Relaxed surfaces of Zr3Zn2O (P4132)

Miller indices refer to the conventional cell with roughly a = 7.3 Å. A slab's termination, or an adsorbate's site, needn't be the most stable one. Unless it was free, the lattice is the bulk crystal's, which may come from another functional.

A (221) slab with OH added as an adsorbate (1 H, 25 O, 48 Zn and 72 Zr atoms), relaxed in RPBE with the first 86 atoms held:
146
Lattice="10.4425 0 0 0 31.3274 0 0 0 22.3839" pbc="T T F"
Zr 0.8 31.096 6.346
Zn 4.486 27.407 6.611
O 5.285 31.219 6.63
Zn 9.734 11.79 6.665
Zr 5.464 7.869 6.992
Zr 0.227 23.533 6.994
O 1.377 5.036 7.09
O 6.549 20.78 7.083
Zr 6.545 1.372 7.342
O 7.936 3.076 7.289
Zr 9.631 4.466 7.263
O 2.607 18.717 7.272
Zr 4.312 20.112 7.3
Zr 7.308 27.139 7.302
Zr 1.783 2.947 7.414
Zn 2.668 8.581 7.421
Zr 2.039 11.453 7.375
Zn 3.235 14.495 7.403
Zr 1.295 16.964 7.365
Zn 7.898 24.271 7.383
Zn 10.427 28.115 7.438
Zn 8.651 30.17 7.368
Zr 3.468 0.303 7.51
Zn 5.165 12.42 7.524
Zn 5.198 24.976 7.545
Zr 3.567 5.635 7.556
Zn 8.508 7.252 7.635
Zn 10.428 9.266 7.614
Zr 8.538 15.933 7.627
Zr 6.974 18.783 7.566
Zr 8.794 21.316 7.552
Zn 3.243 22.958 7.61
Zr 2.257 25.743 7.646
Zn 2.504 28.861 7.646
Zr 6.55 4.919 7.694
Zr 7.507 10.023 7.704
Zr 1.297 20.584 7.716
Zn 7.792 13.111 7.797
Zr 4.442 17.284 7.913
Zr 9.632 1.613 7.954
O 6.51 16.611 7.974
Zr 5.816 29.681 8.052
O 1.332 0.882 8.17
Zr 0.495 13.977 8.229
Zr 6.119 22.348 8.513
Zn 9.719 25.795 8.542
Zr 0.934 6.628 8.589
Zn 4.483 10.1 8.568
Zn 4.495 2.999 8.698
O 5.238 6.557 8.787
Zn 9.684 18.657 8.768
O 0.015 22.173 8.824
Zr 5.702 14.805 9.179
O 6.493 27.87 9.303
Zr 0.471 30.457 9.321
O 1.27 12.151 9.399
Zr 9.544 11.443 9.549
Zr 4.313 27.183 9.469
Zr 7.504 2.957 9.713
Zn 2.59 15.615 9.717
Zr 2.194 18.584 9.703
Zn 7.84 31.276 9.689
Zn 8.651 5.692 9.829
Zr 6.476 8.153 9.793
Zn 3.367 21.367 9.788
Zr 1.262 23.807 9.771
Zr 8.65 28.371 9.825
Zn 0.054 3.674 9.91
Zr 3.414 12.706 9.85
Zn 10.402 16.34 9.918
O 2.589 25.688 9.908
Zr 6.97 25.699 9.906
Zn 5.275 0.677 9.974
Zr 1.749 9.979 9.978
O 7.81 9.991 9.976
Zn 5.18 19.339 9.965
Zr 8.635 22.973 10.033
Zr 3.429 7.307 10.059
Zr 6.483 11.871 10.113
Zn 8.589 14.312 10.096
Zr 1.255 27.526 10.091
Zn 3.429 29.986 10.055
Zr 2.283 1.394 10.171
Zn 2.619 4.403 10.195
Zr 7.415 17.095 10.181
Zn 7.811 20.064 10.167
Zr 4.323 24.233 10.329
Zr 9.535 8.495 10.414
O 6.483 23.515 10.491
Zr 5.69 5.221 10.563
O 1.273 7.809 10.581
Zr 0.48 20.884 10.698
O 5.235 13.509 11.06
Zn 4.463 17.035 11.131
O 0.016 29.123 11.096
Zn 9.717 1.353 11.186
Zn 4.497 9.884 11.34
Zn 9.701 25.583 11.306
Zr 6.153 29.056 11.29
Zr 0.898 13.331 11.37
O 6.553 3.469 11.713
Zr 5.728 21.717 11.697
Zr 0.596 5.998 11.833
Zr 4.411 2.738 11.93
O 1.286 19.079 11.875
Zr 9.665 18.408 11.971
Zn 2.573 22.582 12.077
Zn 7.725 6.818 12.24
Zr 7.477 9.937 12.238
Zr 6.517 15.095 12.163
Zr 2.299 25.654 12.179
Zn 3.288 28.429 12.245
Zr 1.33 30.757 12.189
Zn 10.418 10.706 12.339
Zn 8.465 12.723 12.274
Zr 3.57 14.367 12.329
Zr 1.747 16.901 12.316
Zr 3.295 19.718 12.278
Zn 5.212 26.413 12.266
Zr 8.788 30.046 12.327
Zr 8.689 4.051 12.373
Zn 5.208 7.565 12.447
Zn 10.399 23.275 12.358
Zr 7.005 1.405 12.468
Zr 1.322 2.978 12.542
Zn 3.431 5.512 12.516
Zn 2.677 11.408 12.5
Zr 6.515 18.677 12.543
Zn 8.505 21.205 12.457
Zr 7.262 24.225 12.515
Zn 7.884 27.101 12.462
O 2.713 1.275 12.596
Zr 2.086 8.54 12.583
Zr 9.539 15.571 12.592
O 7.85 16.981 12.585
Zr 4.41 31.214 12.623
O 1.322 14.899 12.803
O 6.599 30.642 12.793
Zr 5.446 12.148 12.888
Zr 0.232 27.805 12.887
Zn 4.513 23.941 13.227
O 0.065 4.46 13.253
Zn 9.708 8.274 13.271
O 5.127 20.195 13.43
Zr 6.022 4.58 13.539
H 5.215 20.688 14.263

A (221) slab with OH added as an adsorbate (1 H, 25 O, 48 Zn and 72 Zr atoms), relaxed in RPBE with the first 86 atoms held:
146
Lattice="10.4425 0 0 0 31.3274 0 0 0 22.3839" pbc="T T F"
Zr 0.8 31.096 6.346
Zn 4.486 27.407 6.611
O 5.285 31.219 6.63
Zn 9.734 11.79 6.665
Zr 5.464 7.869 6.992
Zr 0.227 23.533 6.994
O 1.377 5.036 7.09
O 6.549 20.78 7.083
Zr 6.545 1.372 7.342
O 7.936 3.076 7.289
Zr 9.631 4.466 7.263
O 2.607 18.717 7.272
Zr 4.312 20.112 7.3
Zr 7.308 27.139 7.302
Zr 1.783 2.947 7.414
Zn 2.668 8.581 7.421
Zr 2.039 11.453 7.375
Zn 3.235 14.495 7.403
Zr 1.295 16.964 7.365
Zn 7.898 24.271 7.383
Zn 10.427 28.115 7.438
Zn 8.651 30.17 7.368
Zr 3.468 0.303 7.51
Zn 5.165 12.42 7.524
Zn 5.198 24.976 7.545
Zr 3.567 5.635 7.556
Zn 8.508 7.252 7.635
Zn 10.428 9.266 7.614
Zr 8.538 15.933 7.627
Zr 6.974 18.783 7.566
Zr 8.794 21.316 7.552
Zn 3.243 22.958 7.61
Zr 2.257 25.743 7.646
Zn 2.504 28.861 7.646
Zr 6.55 4.919 7.694
Zr 7.507 10.023 7.704
Zr 1.297 20.584 7.716
Zn 7.792 13.111 7.797
Zr 4.442 17.284 7.913
Zr 9.632 1.613 7.954
O 6.51 16.611 7.974
Zr 5.816 29.681 8.052
O 1.332 0.882 8.17
Zr 0.495 13.977 8.229
Zr 6.119 22.348 8.513
Zn 9.719 25.795 8.542
Zr 0.934 6.628 8.589
Zn 4.483 10.1 8.568
Zn 4.495 2.999 8.698
O 5.238 6.557 8.787
Zn 9.684 18.657 8.768
O 0.015 22.173 8.824
Zr 5.702 14.805 9.179
O 6.493 27.87 9.303
Zr 0.471 30.457 9.321
O 1.27 12.151 9.399
Zr 9.544 11.443 9.549
Zr 4.313 27.183 9.469
Zr 7.504 2.957 9.713
Zn 2.59 15.615 9.717
Zr 2.194 18.584 9.703
Zn 7.84 31.276 9.689
Zn 8.651 5.692 9.829
Zr 6.476 8.153 9.793
Zn 3.367 21.367 9.788
Zr 1.262 23.807 9.771
Zr 8.65 28.371 9.825
Zn 0.054 3.674 9.91
Zr 3.414 12.706 9.85
Zn 10.402 16.34 9.918
O 2.589 25.688 9.908
Zr 6.97 25.699 9.906
Zn 5.275 0.677 9.974
Zr 1.749 9.979 9.978
O 7.81 9.991 9.976
Zn 5.18 19.339 9.965
Zr 8.635 22.973 10.033
Zr 3.429 7.307 10.059
Zr 6.483 11.871 10.113
Zn 8.589 14.312 10.096
Zr 1.255 27.526 10.091
Zn 3.429 29.986 10.055
Zr 2.283 1.394 10.171
Zn 2.619 4.403 10.195
Zr 7.415 17.095 10.181
Zn 7.811 20.064 10.167
Zr 4.323 24.235 10.334
Zr 9.554 8.477 10.366
O 6.491 23.528 10.485
Zr 5.686 5.213 10.554
O 1.277 7.8 10.571
Zr 0.476 20.877 10.703
O 5.212 13.524 11.077
Zn 4.461 17.039 11.106
O 0.016 29.122 11.097
Zn 9.716 1.352 11.185
Zn 4.475 9.883 11.29
Zn 9.703 25.58 11.315
Zr 6.153 29.052 11.293
Zr 0.893 13.334 11.365
O 6.552 3.472 11.714
Zr 5.712 21.702 11.654
Zr 0.597 5.99 11.829
Zr 4.412 2.734 11.932
O 1.283 19.09 11.907
Zr 9.657 18.395 11.961
Zn 2.574 22.568 12.085
Zn 7.728 6.84 12.221
Zn 8.503 12.766 12.202
Zr 6.495 15.102 12.166
Zr 2.287 25.654 12.18
Zn 3.287 28.426 12.249
Zr 1.331 30.758 12.188
Zr 7.508 9.946 12.271
Zn 10.434 10.689 12.315
Zr 3.519 14.441 12.308
Zr 1.737 16.921 12.326
Zr 3.317 19.74 12.259
Zn 5.206 26.413 12.269
Zr 8.787 30.046 12.326
Zr 8.687 4.056 12.371
Zn 5.187 7.528 12.423
Zn 10.386 23.26 12.361
Zr 7.005 1.407 12.471
Zr 1.321 2.977 12.542
Zn 3.422 5.496 12.517
Zn 2.67 11.41 12.486
Zr 6.52 18.722 12.52
Zn 8.451 21.19 12.482
Zr 7.262 24.225 12.51
Zn 7.888 27.098 12.462
O 2.713 1.274 12.597
Zr 2.098 8.521 12.579
Zr 9.528 15.57 12.59
O 7.821 16.961 12.612
Zr 4.412 31.213 12.623
O 1.309 14.915 12.804
O 6.6 30.642 12.793
Zr 5.418 12.154 12.893
Zr 0.241 27.81 12.89
Zn 9.731 8.255 13.24
Zn 4.514 23.89 13.219
O 0.061 4.457 13.255
Zr 6.019 4.599 13.531
O 6.471 10.699 14.083
H 6.002 10.02 14.598

A (111) slab (8 O, 16 Zn and 24 Zr atoms), relaxed in RPBE with the first 24 atoms held:
48
Lattice="10.4425 0 0 5.2212 9.0434 0 0 0 22.8178" pbc="T T F"
Zr 4.276 1.596 6.288
Zr 6.923 2.905 6.288
Zr 4.465 4.543 6.288
O 6.292 0.814 6.427
O 2.78 3.187 6.427
O 6.591 5.042 6.427
Zr 11.817 4.834 7.013
Zr 8.72 5.437 7.013
Zr 10.791 7.817 7.013
Zn 9.665 2.652 7.553
Zn 13.755 7.044 7.553
Zn 7.907 8.39 7.553
Zn 0 0 8.086
Zr 7.398 0.756 8.382
Zr 2.177 2.259 8.382
Zr 6.089 6.029 8.382
O 10.442 6.029 8.382
Zn 5.221 3.014 8.757
Zn 4.479 0.428 9.217
Zn 7.832 3.665 9.217
Zn 3.352 4.95 9.217
Zr 10.876 4.271 9.805
Zr 8.703 6.532 9.805
Zr 11.748 7.284 9.805
O 7.83 0.007 10.544
O 1.312 2.259 10.544
O 6.521 6.777 10.544
Zr 9.583 1.54 10.555
Zr 14.76 7.529 10.555
Zr 6.985 9.018 10.555
Zr 6.518 1.741 11.19
Zr 3.47 2.529 11.19
Zr 5.676 4.774 11.19
Zn 8.589 4.147 11.827
Zn 12.999 5.365 11.827
Zn 9.74 8.575 11.827
Zn 10.442 6.029 12.21
O 5.221 3.014 12.525
Zr 11.278 2.87 12.725
Zr 7.29 6.885 12.725
Zr 12.76 8.332 12.725
Zn 0 0 13.023
Zn 2.649 0.755 13.415
Zn 8.464 1.916 13.415
Zn 4.551 6.372 13.415
Zr 5.492 1.282 13.959
Zr 3.586 3.646 13.959
Zr 6.586 4.115 13.959

A (111) slab (8 O, 16 Zn and 24 Zr atoms), relaxed in RPBE with the first 24 atoms held:
48
Lattice="10.4425 0 0 5.2212 9.0434 0 0 0 22.8178" pbc="T T F"
Zr 5.482 1.275 6.345
Zr 3.585 3.659 6.345
Zr 6.597 4.11 6.345
Zn 2.631 0.757 6.89
Zn 8.472 1.9 6.89
Zn 4.561 6.387 6.89
Zn 0 0 7.306
Zr 11.267 2.86 7.614
Zr 7.285 6.9 7.614
Zr 12.775 8.328 7.614
O 5.221 3.014 7.762
Zn 10.442 6.029 8.121
Zn 8.574 4.093 8.509
Zn 13.053 5.378 8.509
Zn 9.701 8.615 8.509
Zr 6.527 1.76 9.096
Zr 3.482 2.511 9.096
Zr 5.655 4.772 9.096
Zr 1.743 0 9.805
O 7.832 0 9.805
Zr 9.571 1.509 9.805
O 1.305 2.261 9.805
O 6.527 6.783 9.805
Zr 4.35 7.534 9.805
Zr 10.868 4.266 10.503
Zr 8.703 6.542 10.503
Zr 11.757 7.279 10.503
Zn 4.486 0.473 11.043
Zn 7.79 3.648 11.043
Zn 3.388 4.922 11.043
Zn 5.221 3.014 11.511
O 10.442 6.029 11.912
Zr 7.508 0.618 12.006
Zr 2.002 2.232 12.006
Zr 6.153 6.193 12.006
Zn 0 0 12.243
Zn 9.615 2.651 12.755
Zn 13.781 7.002 12.755
Zn 7.931 8.434 12.755
Zr 11.825 4.859 13.285
Zr 8.738 5.417 13.285
Zr 10.765 7.812 13.285
O 6.289 0.801 13.882
O 2.77 3.196 13.882
O 6.604 5.046 13.882
Zr 4.274 1.606 13.971
Zr 6.914 2.898 13.971
Zr 4.475 4.539 13.971

A (111) slab with H added as an adsorbate (1 H, 8 O, 16 Zn and 24 Zr atoms), relaxed in RPBE with the first 24 atoms held:
49
Lattice="10.4425 0 0 5.2212 9.0434 0 0 0 22.8178" pbc="T T F"
Zr 5.482 1.275 6.345
Zr 3.585 3.659 6.345
Zr 6.597 4.11 6.345
Zn 2.631 0.757 6.89
Zn 8.472 1.9 6.89
Zn 4.561 6.387 6.89
Zn 0 0 7.306
Zr 11.267 2.86 7.614
Zr 7.285 6.9 7.614
Zr 12.775 8.328 7.614
O 5.221 3.014 7.762
Zn 10.442 6.029 8.121
Zn 8.574 4.093 8.509
Zn 13.053 5.378 8.509
Zn 9.701 8.615 8.509
Zr 6.527 1.76 9.096
Zr 3.482 2.511 9.096
Zr 5.655 4.772 9.096
Zr 1.743 0 9.805
O 7.832 0 9.805
Zr 9.571 1.509 9.805
O 1.305 2.261 9.805
O 6.527 6.783 9.805
Zr 4.35 7.534 9.805
Zr 10.908 4.283 10.514
Zr 8.698 6.499 10.514
Zr 11.722 7.305 10.514
Zn 4.482 0.469 11.045
Zn 7.795 3.647 11.045
Zn 3.387 4.927 11.045
Zn 5.221 3.014 11.499
O 10.442 6.029 11.925
Zr 7.537 0.616 12.001
Zr 1.986 2.209 12.001
Zr 6.141 6.219 12.001
Zn 0 0 12.236
Zn 9.615 2.652 12.757
Zn 13.781 7.001 12.757
Zn 7.931 8.434 12.757
Zr 11.847 4.874 13.318
Zr 8.74 5.39 13.318
Zr 10.74 7.823 13.318
O 6.293 0.787 13.848
O 2.756 3.2 13.848
O 6.615 5.056 13.848
Zr 4.283 1.607 13.955
Zr 6.909 2.906 13.955
Zr 4.472 4.53 13.955
H 10.442 6.029 14.461

A (111) slab with H added as an adsorbate (1 H, 8 O, 16 Zn and 24 Zr atoms), relaxed in RPBE with the first 24 atoms held:
49
Lattice="10.4425 0 0 5.2212 9.0434 0 0 0 22.8178" pbc="T T F"
Zr 5.482 1.275 6.345
Zr 3.585 3.659 6.345
Zr 6.597 4.11 6.345
Zn 2.631 0.757 6.89
Zn 8.472 1.9 6.89
Zn 4.561 6.387 6.89
Zn 0 0 7.306
Zr 11.267 2.86 7.614
Zr 7.285 6.9 7.614
Zr 12.775 8.328 7.614
O 5.221 3.014 7.762
Zn 10.442 6.029 8.121
Zn 8.574 4.093 8.509
Zn 13.053 5.378 8.509
Zn 9.701 8.615 8.509
Zr 6.527 1.76 9.096
Zr 3.482 2.511 9.096
Zr 5.655 4.772 9.096
Zr 1.743 0 9.805
O 7.832 0 9.805
Zr 9.571 1.509 9.805
O 1.305 2.261 9.805
O 6.527 6.783 9.805
Zr 4.35 7.534 9.805
Zr 10.883 4.266 10.508
Zr 8.695 6.528 10.508
Zr 11.748 7.292 10.508
Zn 4.476 0.478 11.056
Zn 7.791 3.637 11.056
Zn 3.397 4.929 11.056
Zn 5.221 3.015 11.517
O 10.442 6.029 11.911
Zr 7.507 0.615 12.013
Zr 2.001 2.235 12.013
Zr 6.156 6.193 12.013
Zn 0 0 12.23
Zn 9.607 2.639 12.753
Zn 13.795 7.001 12.753
Zn 7.924 8.447 12.753
Zr 11.841 4.877 13.286
Zr 8.745 5.394 13.286
Zr 10.741 7.817 13.285
O 6.284 0.794 13.881
O 2.766 3.204 13.882
O 6.613 5.047 13.883
Zr 4.273 1.6 13.986
Zr 6.919 2.901 13.985
Zr 4.47 4.543 13.985
H 5.221 3.015 15.296

A (111) slab with H added as an adsorbate (1 H, 8 O, 16 Zn and 24 Zr atoms), relaxed in RPBE with the first 24 atoms held:
49
Lattice="10.4425 0 0 5.2212 9.0434 0 0 0 22.8178" pbc="T T F"
Zr 4.276 1.596 6.288
Zr 6.923 2.905 6.288
Zr 4.465 4.543 6.288
O 6.292 0.814 6.427
O 2.78 3.187 6.427
O 6.591 5.042 6.427
Zr 11.817 4.834 7.013
Zr 8.72 5.437 7.013
Zr 10.791 7.817 7.013
Zn 9.665 2.652 7.553
Zn 13.755 7.044 7.553
Zn 7.907 8.39 7.553
Zn 0 0 8.086
Zr 7.398 0.756 8.382
Zr 2.177 2.259 8.382
Zr 6.089 6.029 8.382
O 10.442 6.029 8.382
Zn 5.221 3.014 8.757
Zn 4.479 0.428 9.217
Zn 7.832 3.665 9.217
Zn 3.352 4.95 9.217
Zr 10.876 4.271 9.805
Zr 8.703 6.532 9.805
Zr 11.748 7.284 9.805
O 7.826 0.003 10.538
Zr 9.568 1.531 10.536
O 6.526 6.773 10.544
Zr 6.981 9.024 10.549
O 11.735 2.265 10.568
Zr 14.766 7.524 10.56
Zr 6.524 1.752 11.191
Zr 3.465 2.523 11.205
Zr 5.665 4.775 11.21
Zn 8.617 4.135 11.801
Zn 13.016 5.371 11.816
Zn 9.756 8.582 11.829
Zn 10.448 6.031 12.202
O 5.243 3.024 12.557
Zr 7.312 6.881 12.717
Zr 12.762 8.338 12.719
Zr 11.298 2.901 12.767
Zn 5.228 9.039 13.014
Zn 2.68 0.731 13.388
Zn 8.495 1.908 13.401
Zn 4.582 6.365 13.423
Zr 5.54 1.317 13.976
Zr 3.579 3.652 13.961
Zr 6.695 4.131 13.951
H 12.081 3.522 14.542

A (111) slab with N added as an adsorbate (1 N, 8 O, 16 Zn and 24 Zr atoms), relaxed in RPBE with the first 24 atoms held:
49
Lattice="10.4425 0 0 5.2212 9.0434 0 0 0 22.8178" pbc="T T F"
Zr 5.482 1.275 6.345
Zr 3.585 3.659 6.345
Zr 6.597 4.11 6.345
Zn 2.631 0.757 6.89
Zn 8.472 1.9 6.89
Zn 4.561 6.387 6.89
Zn 0 0 7.306
Zr 11.267 2.86 7.614
Zr 7.285 6.9 7.614
Zr 12.775 8.328 7.614
O 5.221 3.014 7.762
Zn 10.442 6.029 8.121
Zn 8.574 4.093 8.509
Zn 13.053 5.378 8.509
Zn 9.701 8.615 8.509
Zr 6.527 1.76 9.096
Zr 3.482 2.511 9.096
Zr 5.655 4.772 9.096
Zr 1.743 0 9.805
O 7.832 0 9.805
Zr 9.571 1.509 9.805
O 1.305 2.261 9.805
O 6.527 6.783 9.805
Zr 4.35 7.534 9.805
Zr 10.889 4.272 10.499
Zr 8.697 6.521 10.499
Zr 11.741 7.296 10.498
Zn 4.486 0.476 11.04
Zn 7.786 3.648 11.041
Zn 3.39 4.919 11.04
Zn 5.221 3.014 11.509
O 10.443 6.03 11.811
Zr 7.534 0.62 12.009
Zr 1.99 2.207 12.009
Zr 6.138 6.215 12.009
Zn 10.441 0 12.235
Zn 9.619 2.653 12.728
Zn 13.778 7.003 12.729
Zn 7.93 8.429 12.728
Zr 11.85 4.902 13.393
Zr 8.763 5.37 13.394
Zr 10.713 7.808 13.391
O 6.305 0.782 13.862
O 2.749 3.19 13.862
O 6.611 5.067 13.861
Zr 4.289 1.624 13.984
Zr 6.888 2.9 13.986
Zr 4.485 4.514 13.985
N 10.442 6.027 14.444

A (111) slab with N added as an adsorbate (1 N, 8 O, 16 Zn and 24 Zr atoms), relaxed in RPBE with the first 24 atoms held:
49
Lattice="10.4425 0 0 5.2212 9.0434 0 0 0 22.8178" pbc="T T F"
Zr 4.276 1.596 6.288
Zr 6.923 2.905 6.288
Zr 4.465 4.543 6.288
O 6.292 0.814 6.427
O 2.78 3.187 6.427
O 6.591 5.042 6.427
Zr 11.817 4.834 7.013
Zr 8.72 5.437 7.013
Zr 10.791 7.817 7.013
Zn 9.665 2.652 7.553
Zn 13.755 7.044 7.553
Zn 7.907 8.39 7.553
Zn 0 0 8.086
Zr 7.398 0.756 8.382
Zr 2.177 2.259 8.382
Zr 6.089 6.029 8.382
O 10.442 6.029 8.382
Zn 5.221 3.014 8.757
Zn 4.479 0.428 9.217
Zn 7.832 3.665 9.217
Zn 3.352 4.95 9.217
Zr 10.876 4.271 9.805
Zr 8.703 6.532 9.805
Zr 11.748 7.284 9.805
Zr 9.558 1.533 10.534
O 11.739 2.263 10.535
O 6.532 6.789 10.535
Zr 14.778 7.511 10.533
Zr 6.99 9.042 10.532
O 13.055 9.035 10.535
Zr 6.524 1.742 11.231
Zr 3.468 2.522 11.234
Zr 5.672 4.778 11.23
Zn 8.59 4.147 11.804
Zn 12.998 5.366 11.802
Zn 9.738 8.574 11.802
Zn 10.443 6.028 12.248
O 5.222 3.016 12.514
Zr 11.198 2.87 12.688
Zr 7.327 6.952 12.688
Zr 12.798 8.263 12.687
Zn 5.219 9.042 13.012
Zn 2.577 0.793 13.428
Zn 8.463 1.836 13.428
Zn 4.618 6.412 13.427
Zr 5.333 1.225 14.038
Zr 3.611 3.81 14.041
Zr 6.71 4.008 14.038
N 5.218 3.013 15.075

A (111) slab with N added as an adsorbate (1 N, 8 O, 16 Zn and 24 Zr atoms), relaxed in RPBE with the first 24 atoms held:
49
Lattice="10.4425 0 0 5.2212 9.0434 0 0 0 22.8178" pbc="T T F"
Zr 5.482 1.275 6.345
Zr 3.585 3.659 6.345
Zr 6.597 4.11 6.345
Zn 2.631 0.757 6.89
Zn 8.472 1.9 6.89
Zn 4.561 6.387 6.89
Zn 0 0 7.306
Zr 11.267 2.86 7.614
Zr 7.285 6.9 7.614
Zr 12.775 8.328 7.614
O 5.221 3.014 7.762
Zn 10.442 6.029 8.121
Zn 8.574 4.093 8.509
Zn 13.053 5.378 8.509
Zn 9.701 8.615 8.509
Zr 6.527 1.76 9.096
Zr 3.482 2.511 9.096
Zr 5.655 4.772 9.096
Zr 1.743 0 9.805
O 7.832 0 9.805
Zr 9.571 1.509 9.805
O 1.305 2.261 9.805
O 6.527 6.783 9.805
Zr 4.35 7.534 9.805
Zr 10.871 4.264 10.51
Zr 8.7 6.541 10.51
Zr 11.757 7.282 10.51
Zn 4.484 0.474 11.043
Zn 7.788 3.646 11.044
Zn 3.391 4.924 11.044
Zn 5.221 3.013 11.579
O 10.443 6.03 11.906
Zr 7.512 0.63 11.987
Zr 2.01 2.223 11.987
Zr 6.142 6.192 11.987
Zn 0 0 12.242
Zn 9.621 2.652 12.751
Zn 13.779 7.008 12.752
Zn 7.928 8.43 12.752
Zr 11.827 4.87 13.284
Zr 8.747 5.411 13.284
Zr 10.756 7.808 13.285
O 6.292 0.794 13.836
O 2.764 3.2 13.835
O 6.611 5.051 13.835
Zr 4.262 1.596 14.132
Zr 6.932 2.893 14.134
Zr 4.473 4.556 14.132
N 5.222 3.016 15.288

A (111) slab with Zn2O2 beyond the crystal's formula (13 O, 24 Zn and 33 Zr atoms, net moment 1 μB), relaxed in r2SCAN:
70
Lattice="10.3129 0 0 5.1565 8.9312 0 0 0 27.6307" pbc="T T F"
O 0 0 7.999
Zn 10.313 5.954 8.05
Zn 9.469 3.356 8.578
Zn 12.984 6.522 8.578
Zn 8.485 7.984 8.578
Zr 8.49 0.409 8.883
Zr 1.265 1.374 8.883
Zr 5.714 7.149 8.883
O 6.503 0.9 9.579
O 2.685 2.849 9.579
O 6.282 5.182 9.579
Zr 4.442 1.422 9.69
Zr 6.86 3.136 9.69
Zr 4.167 4.373 9.69
Zr 11.559 4.605 10.174
Zr 8.521 5.55 10.174
Zr 10.858 7.708 10.174
Zn 9.56 2.465 10.956
Zn 13.711 7.047 10.956
Zn 7.668 8.35 10.956
Zn 0 0 11.349
O 10.313 5.954 11.612
Zr 7.345 0.733 11.723
Zr 2.119 2.204 11.723
Zr 6.005 5.994 11.723
Zn 5.156 2.977 12.159
Zn 4.443 0.42 12.518
Zn 7.728 3.638 12.518
Zn 3.298 4.874 12.518
Zr 10.716 4.224 13.087
Zr 8.613 6.471 13.087
Zr 11.61 7.168 13.087
Zr 1.729 0 13.815
O 7.708 0 13.815
Zr 9.448 1.498 13.815
O 1.302 2.256 13.815
O 6.459 6.675 13.815
Zr 4.292 7.434 13.815
Zr 6.454 1.763 14.544
Zr 3.456 2.461 14.544
Zr 5.559 4.708 14.544
Zn 8.455 4.057 15.113
Zn 12.884 5.293 15.113
Zn 9.599 8.512 15.113
Zn 10.313 5.954 15.472
Zr 11.162 2.937 15.908
Zr 7.276 6.728 15.908
Zr 12.501 8.198 15.908
O 5.156 2.977 16.019
Zn 0 0 16.282
Zn 2.511 0.581 16.674
Zn 8.554 1.884 16.674
Zn 4.404 6.466 16.674
Zr 5.702 1.223 17.456
Zr 3.365 3.382 17.456
Zr 6.403 4.326 17.456
Zr 9.324 4.558 17.941
Zr 12.017 5.796 17.941
Zr 9.598 7.509 17.941
O 11.438 3.75 18.052
O 7.841 6.082 18.052
O 11.659 8.031 18.052
Zr 10.87 1.783 18.748
Zr 6.422 7.557 18.748
Zr 13.647 8.523 18.748
Zn 3.329 0.948 19.052
Zn 7.828 2.409 19.052
Zn 4.313 5.575 19.052
O 0 0 19.632
Zn 5.156 2.977 19.58

A (111) slab with Zr3O3 beyond the crystal's formula (15 O, 24 Zn and 39 Zr atoms, net moment 4.2 μB), relaxed in r2SCAN:
78
Lattice="10.3129 0 0 5.1565 8.9312 0 0 0 27.6307" pbc="T T F"
Zr 4.22 1.566 7.592
Zr 6.847 2.871 7.592
Zr 4.403 4.494 7.592
O 6.217 0.797 7.681
O 2.739 3.148 7.681
O 6.514 4.985 7.681
Zr 11.663 4.791 8.245
Zr 8.631 5.366 8.245
Zr 10.645 7.705 8.245
Zn 9.464 2.626 8.835
Zn 13.62 6.884 8.835
Zn 7.855 8.353 8.835
Zn 0 0 9.323
Zr 7.439 0.608 9.52
Zr 1.964 2.185 9.52
Zr 6.067 6.138 9.52
O 10.313 5.954 9.606
Zn 5.156 2.977 10.041
Zn 4.427 0.47 10.497
Zn 7.692 3.599 10.497
Zn 3.35 4.862 10.497
Zr 10.73 4.215 11
Zr 8.599 6.463 11
Zr 11.611 7.185 11
Zr 1.74 0.018 11.726
Zr 9.428 1.498 11.726
O 11.581 2.234 11.706
O 6.457 6.716 11.706
Zr 4.302 7.416 11.726
O 12.9 8.913 11.706
Zr 6.454 1.741 12.395
Zr 3.437 2.471 12.395
Zr 5.578 4.719 12.395
Zn 8.464 4.045 12.994
Zn 12.891 5.308 12.994
Zn 9.584 8.51 12.994
Zn 10.313 5.954 13.426
O 5.156 2.977 13.815
Zr 11.158 2.977 13.815
Zr 7.312 6.711 13.815
Zr 12.468 8.175 13.815
Zn 0 0 14.205
Zn 2.578 0.646 14.637
Zn 8.464 1.909 14.637
Zn 4.427 6.376 14.637
Zr 5.578 1.235 15.235
Zr 3.437 3.483 15.235
Zr 6.454 4.213 15.235
O 11.581 3.72 15.925
Zr 9.428 4.456 15.905
Zr 12.053 5.936 15.905
O 7.744 5.973 15.925
Zr 9.458 7.47 15.905
O 11.614 8.17 15.925
Zr 10.73 1.739 16.631
Zr 6.454 7.701 16.631
Zr 13.755 8.423 16.631
Zn 3.35 1.092 17.134
Zn 7.692 2.355 17.134
Zn 4.427 5.484 17.134
Zn 5.156 2.977 17.59
O 0 0 18.024
Zr 12.277 3.769 18.111
Zr 7.439 5.346 18.111
Zr 11.223 8.747 18.111
Zn 10.313 5.954 18.307
Zn 9.464 3.328 18.796
Zn 13.011 6.532 18.796
Zn 8.463 8.002 18.796
Zr 8.631 0.588 19.386
Zr 1.35 1.163 19.386
Zr 5.488 7.181 19.386
O 6.514 0.969 19.949
O 2.739 2.806 19.949
O 6.217 5.157 19.949
Zr 4.403 1.46 20.039
Zr 6.847 3.083 20.039
Zr 4.22 4.388 20.039
